Computed properties of FrCoF6 (R-3)

This crystal was derived from FrRhF6 (R-3; itself a constructed crystal) by replacing Rh by Co.

r2SCAN: meta-GGA DFT (our DFT code), gave the structure
HSE06: hybrid DFT (our DFT code), relaxed for itself
PBEsol: plane-wave DFT (our DFT code), relaxed for itself

Computing times, on virtual CPUs of a shared Intel Xeon server
Method | k-points | One run
r2SCAN (our DFT code) | 7×7×7 | 3.5 min on 1 CPU
PBEsol (our DFT code) | 7×7×7 | 1.9 min on 1 CPU
r2SCAN+rVV10 (our DFT code) | 7×7×7 | 2 min on 1 CPU
HSE06 (our DFT code) | 3×3×3 | 91 s on 2 CPUs
One run is the wall time to compute the 8-atom cell from scratch, at fixed geometry with those k-points, plus any analysis of its bands, orbitals and charges, which differs between methods. Semilocal runs correct the energies, forces and stresses of HSE06 (our DFT code) for a coarse k-mesh, and a single run's time leaves them out.

The HSE06 k-mesh is coarse, which can put its gap about 0.05 eV off. Bulk FrCoF6 was computed with parallel spins. At its relaxed geometry under PBEsol, the lower of two antiparallel starts ends within 15 meV per magnetic atom, so the true order is left open.

data_FrCoF6
_symmetry_space_group_name_H-M 'R-3'
_symmetry_Int_Tables_number 148
_cell_length_a 7.699
_cell_length_b 7.699
_cell_length_c 7.929
_cell_angle_alpha 90
_cell_angle_beta 90
_cell_angle_gamma 120
loop_
_atom_site_label
_atom_site_fract_x
_atom_site_fract_y
_atom_site_fract_z
F1 0.2017 0.0394 0.372
Co1 0 0 0.5
Fr1 0 0 0

Property | Method and value
Band gap (eV) | r2SCAN gives 0.42, HSE06 gives 2.93, PBEsol gives 0.00
Formation energy (eV/atom) | r2SCAN gives −2.082, HSE06 gives −1.883, PBEsol gives −1.882
Spin moment per atom (μB) | r2SCAN gives 0.25, HSE06 gives 0.25, PBEsol gives 0.25
Volume per atom (Å³) | r2SCAN gives 16.96, HSE06 gives 19.08, PBEsol gives 17.14
Bulk modulus (GPa) | PBEsol gives 10

In r2SCAN the valence edge is mainly Co d and F p; the conduction edge is mainly Co d and F p. In VASP, PBEsol gives a volume per atom of 16.58 Å³ (while in our DFT code it gives 17.14 Å³).

At 0 K, r2SCAN finds it unstable, with imaginary vibration at the zone centre (down to 123i cm⁻¹), though PBEsol finds no imaginary vibration at the zone centre.